Relaxed structures: Pm-3m ScAl3(111) on I-42m Ag2BaGeS4(001)

5 cells of ScAl3(111) on 3 of Ag2BaGeS4(001), with [1-21] along [1-10]; the film is strained by +0.2% and −3.6% in the plane and +0.9% along its normal. The learned potential PET-MAD placed the film on the substrate, for up to three pairs of terminations. DFT then relaxed up to 6 Å on each side of the interface, with the rest of the substrate held and the rest of the film rigid, and the same atoms of each slab alone.

The interface (36 Ag, 75 Al, 18 Ba, 18 Ge, 72 S and 25 Sc atoms), relaxed in r2SCAN+rVV10:
244
Lattice="6.8125 6.8125 0 -13.6251 6.8125 0 0 0 48" pbc="T T F"
S 1.258 1.415 6.88
S -8.089 5.429 6.867
S -1.277 5.429 6.867
S -5.554 8.227 6.88
S 1.258 8.227 6.88
S -8.089 12.242 6.867
Ag -6.822 3.42 6.963
Ag -0.01 3.42 6.963
Ag -6.822 10.233 6.963
Ge -0.007 0.008 8.045
Ge -6.82 6.82 8.045
Ge -0.007 6.82 8.045
Ba -3.407 3.408 8.306
Ba 3.406 3.408 8.306
Ba -3.407 10.22 8.306
S -1.315 1.253 9.377
S -5.502 5.57 9.361
S 1.311 5.57 9.361
S -8.127 8.065 9.377
S -1.315 8.065 9.377
S -5.502 12.382 9.361
Ag -6.813 3.415 10.067
Ag 0 3.415 10.067
Ag -6.813 10.227 10.067
Ag -10.222 6.813 10.176
Ag -3.41 6.813 10.176
Ag 3.403 6.813 10.176
S 2.094 2.119 10.949
S -4.718 8.931 10.949
S 2.094 8.931 10.949
S -8.91 4.698 10.95
S -2.097 4.698 10.95
S -8.91 11.51 10.95
Ba 0 0 12.18
Ge -3.406 3.406 12.18
Ge 3.406 3.406 12.18
Ba -6.812 6.812 12.18
Ba 0 6.812 12.18
Ge -3.406 10.219 12.18
S -2.113 2.113 13.431
S -4.7 4.7 13.431
S 2.113 4.7 13.431
S -8.925 8.925 13.431
S -2.113 8.925 13.431
S -4.7 11.512 13.431
Ag -6.813 3.406 14.18
Ag 0 3.406 14.18
Ag -10.219 6.812 14.18
Ag -3.406 6.813 14.18
Ag 3.406 6.812 14.18
Ag -6.812 10.219 14.18
S 1.293 1.293 14.929
S -8.106 5.519 14.929
S -1.293 5.519 14.929
S 5.519 5.519 14.929
S -5.519 8.106 14.929
S 1.293 8.106 14.929
Ge 0 0 16.18
Ba -3.406 3.406 16.18
Ba 3.406 3.406 16.18
Ge -6.812 6.812 16.18
Ge 0 6.812 16.18
Ba -3.406 10.219 16.18
S -1.293 1.293 17.431
S -5.519 5.519 17.431
S 1.293 5.519 17.431
S -8.106 8.106 17.431
S -1.293 8.106 17.431
S -5.519 12.332 17.431
Ag -6.813 3.406 18.181
Ag 0 3.406 18.181
Ag -10.219 6.812 18.181
Ag -3.406 6.813 18.181
Ag 3.406 6.812 18.181
Ag -6.812 10.219 18.181
S 2.113 2.113 18.93
S -8.925 4.7 18.93
S -2.113 4.7 18.93
S 4.7 4.7 18.93
S -4.7 8.925 18.93
S 2.113 8.925 18.93
Ba 0 0 20.181
Ge -3.406 3.406 20.181
Ge 3.406 3.406 20.181
Ba -6.812 6.812 20.181
Ba 0 6.812 20.181
Ge -3.406 10.219 20.181
S -2.113 2.113 21.432
S -4.7 4.7 21.432
S 2.113 4.7 21.432
S -8.925 8.925 21.432
S -2.113 8.925 21.432
S -4.7 11.512 21.432
Ag -6.813 3.406 22.181
Ag 0 3.406 22.181
Ag -10.219 6.812 22.181
Ag -3.406 6.813 22.181
Ag 3.406 6.812 22.181
Ag -6.812 10.219 22.181
S 1.293 1.293 22.931
S -8.106 5.519 22.931
S -1.293 5.519 22.931
S 5.519 5.519 22.931
S -5.519 8.106 22.931
S 1.293 8.106 22.931
Ge 0 0 24.182
Ba -3.406 3.406 24.182
Ba 3.406 3.406 24.182
Ge -6.812 6.812 24.182
Ge 0 6.812 24.182
Ba -3.406 10.219 24.182
S -1.378 1.242 25.379
S 1.358 5.559 25.393
S -1.231 8.191 25.433
S -5.568 12.266 25.44
S -5.5 5.529 25.456
S -8.131 8.075 25.455
Ag 0.01 3.381 25.728
Ag -6.766 3.449 26.165
Ag -6.9 10.199 26.188
Ag 3.406 6.762 26.421
Ag -3.423 6.955 26.437
S -1.953 4.803 26.518
Ag -10.22 6.687 26.517
S 1.961 2.027 26.617
S 4.5 4.618 27.075
S -4.711 9.038 27.094
S 2.339 8.953 27.077
S -8.902 4.607 27.213
Ba -0.007 6.809 28.045
Ba 6.693 6.753 28.043
Ge -3.169 3.761 28.093
Ba -6.791 6.845 28.1
Ge -10.446 9.933 28.183
Ge -3.491 10.271 28.677
S -1.582 2.486 29.304
Ag 3.03 7.649 29.304
Ag -3.624 5.738 29.433
Ag -9.973 7.837 29.416
S 1.496 4.313 29.513
S -11.214 5.718 29.582
S -2.501 7.926 29.633
S -7.42 9.709 29.816
S -6.094 3.314 29.877
Sc 0.046 3.125 31.352
Al -3.377 9.96 31.441
Al -2.644 2.314 31.482
Al 2.821 3.812 31.48
Al -7.583 3.867 31.521
Al -4.739 4.543 31.454
Al 0.713 5.889 31.539
Al 3.496 6.468 31.528
Al -8.745 8.572 31.538
Al -5.946 9.243 31.541
Al -0.6 0.354 31.625
Al -1.959 5.151 31.617
Sc -9.511 5.892 31.63
Al -1.231 7.796 31.61
Al -11.552 7.964 31.616
Sc -8.078 11.275 31.642
Al -5.408 11.998 31.62
Al -6.732 6.514 31.661
Sc -3.989 7.238 31.745
Sc 1.424 8.572 31.685
Al -1.051 1.943 33.885
Al 1.635 2.663 33.917
Sc -3.144 3.961 33.914
Al -0.397 4.664 33.948
Sc 2.327 5.368 33.945
Sc -1.752 9.432 33.929
Al -3.776 11.494 33.948
Al -5.868 3.346 33.963
Al -7.897 5.387 33.986
Al -5.181 6.046 33.995
Al 5.079 6.042 33.972
Sc -12.612 6.724 34.018
Al -2.4 6.679 33.977
Al -9.909 7.428 33.994
Al 0.308 7.404 34.036
Sc -7.187 8.12 33.999
Al 3.044 8.056 33.975
Al -4.454 8.765 34.032
Al -9.25 10.146 33.975
Al -6.507 10.816 33.984
Al 0.521 1.506 36.354
Al -4.252 2.866 36.354
Al -1.529 3.548 36.36
Al 1.198 4.228 36.354
Sc -6.293 4.911 36.355
Al 3.921 4.911 36.36
Al -3.567 5.594 36.354
Al -11.066 6.273 36.36
Sc -0.843 6.274 36.355
Al -8.339 6.953 36.354
Al 1.883 6.956 36.354
Al -5.616 7.636 36.36
Sc 4.607 7.636 36.355
Al -2.889 8.316 36.354
Sc -10.38 8.999 36.355
Al -0.166 8.998 36.36
Al -7.654 9.681 36.354
Sc -4.93 10.361 36.355
Al -2.204 11.044 36.354
Al -6.977 12.403 36.354
Al -0.636 0.371 38.749
Al -2.661 2.398 38.748
Sc 0.06 3.092 38.683
Al -7.435 3.774 38.748
Al 2.789 3.761 38.748
Al -4.723 4.458 38.749
Al -1.985 5.136 38.748
Sc -9.478 5.817 38.683
Al 0.726 5.821 38.749
Al -6.748 6.486 38.748
Al 3.465 6.499 38.748
Sc -4.028 7.18 38.683
Al -1.298 7.848 38.748
Al -11.522 7.861 38.748
Al -8.811 8.546 38.749
Sc 1.422 8.542 38.683
Al -6.072 9.224 38.748
Al -3.361 9.908 38.749
Sc -8.115 11.267 38.683
Al -5.386 11.936 38.748
Sc -3.143 3.979 41.072
Sc 2.307 5.342 41.072
Sc -12.68 6.704 41.072
Sc -7.23 8.067 41.072
Sc -1.78 9.429 41.072
Al -1.094 1.94 41.18
Al 1.66 2.608 41.167
Al -5.874 3.329 41.161
Al -0.424 4.692 41.161
Al -7.878 5.333 41.167
Al -5.182 6.028 41.18
Al 5.026 6.054 41.161
Al -2.428 6.695 41.167
Al -9.962 7.417 41.161
Al 0.268 7.39 41.18
Al 3.022 8.058 41.167
Al -4.512 8.779 41.161
Al -9.269 10.115 41.18
Al -6.515 10.783 41.167
Al -3.819 11.478 41.18

The strained slab of Pm-3m ScAl3(111) alone (75 Al and 25 Sc atoms), relaxed in r2SCAN+rVV10:
100
Lattice="6.8125 6.8125 0 -13.6251 6.8125 0 0 0 23.04" pbc="T T F"
Al -7.414 3.77 6.645
Al -1.963 5.132 6.645
Al 3.486 6.495 6.645
Al -11.501 7.857 6.645
Al -6.051 9.22 6.645
Al -0.628 0.372 6.665
Al -2.637 2.381 6.667
Al 2.813 3.744 6.667
Al -4.716 4.46 6.665
Al 0.734 5.822 6.665
Al -6.724 6.469 6.667
Al -1.274 7.831 6.667
Al -8.803 8.547 6.665
Al -3.353 9.91 6.665
Al -5.362 11.919 6.667
Sc 0.081 3.087 6.813
Sc -9.457 5.812 6.813
Sc -4.006 7.175 6.813
Sc 1.444 8.537 6.813
Sc -8.094 11.262 6.813
Al -1.083 1.934 9.117
Al 1.678 2.619 9.119
Al -5.845 3.325 9.111
Al -0.395 4.687 9.111
Al -7.86 5.344 9.119
Al -5.17 6.021 9.117
Al 5.055 6.05 9.111
Al -2.41 6.706 9.119
Al -9.933 7.412 9.111
Al 0.28 7.384 9.117
Al 3.04 8.069 9.119
Al -4.483 8.775 9.111
Al -9.258 10.109 9.117
Al -6.497 10.794 9.119
Al -3.808 11.472 9.117
Sc -3.114 3.988 9.185
Sc 2.336 5.351 9.185
Sc -12.651 6.713 9.185
Sc -7.201 8.076 9.185
Sc -1.751 9.438 9.185
Al 0.515 1.485 11.52
Al -4.257 2.844 11.519
Al -1.534 3.527 11.525
Al 1.193 4.207 11.519
Sc -6.298 4.89 11.521
Al 3.916 4.889 11.525
Al -3.572 5.572 11.52
Al -11.072 6.252 11.525
Sc -0.848 6.252 11.521
Al -8.345 6.932 11.519
Al 1.878 6.935 11.52
Al -5.622 7.614 11.525
Sc 4.602 7.615 11.521
Al -2.894 8.294 11.519
Sc -10.386 8.977 11.521
Al -0.172 8.977 11.525
Al -7.66 9.66 11.52
Sc -4.936 10.34 11.521
Al -2.21 11.022 11.52
Al -6.982 12.382 11.519
Sc 0.054 3.071 13.848
Sc -9.483 5.796 13.848
Sc -4.033 7.158 13.848
Sc 1.417 8.521 13.848
Sc -8.121 11.246 13.848
Al -0.641 0.349 13.914
Al -2.666 2.377 13.914
Al 2.784 3.739 13.914
Al -7.44 3.752 13.913
Al -4.729 4.437 13.914
Al -1.99 5.114 13.913
Al 0.721 5.799 13.914
Al -6.754 6.464 13.914
Al 3.46 6.477 13.913
Al -11.528 7.84 13.913
Al -1.304 7.827 13.914
Al -8.816 8.524 13.914
Al -6.078 9.202 13.913
Al -3.366 9.887 13.914
Al -5.391 11.914 13.914
Sc -3.148 3.958 16.237
Sc 2.302 5.32 16.237
Sc -12.686 6.683 16.237
Sc -7.236 8.045 16.237
Sc -1.786 9.408 16.237
Al -1.1 1.919 16.345
Al 1.654 2.586 16.332
Al -5.88 3.308 16.326
Al -0.43 4.67 16.326
Al -7.883 5.311 16.332
Al -5.187 6.006 16.345
Al 5.02 6.033 16.326
Al -2.433 6.674 16.332
Al -9.967 7.395 16.326
Al 0.263 7.369 16.345
Al 3.017 8.036 16.332
Al -4.517 8.758 16.326
Al -9.275 10.094 16.345
Al -6.521 10.761 16.332
Al -3.825 11.456 16.345
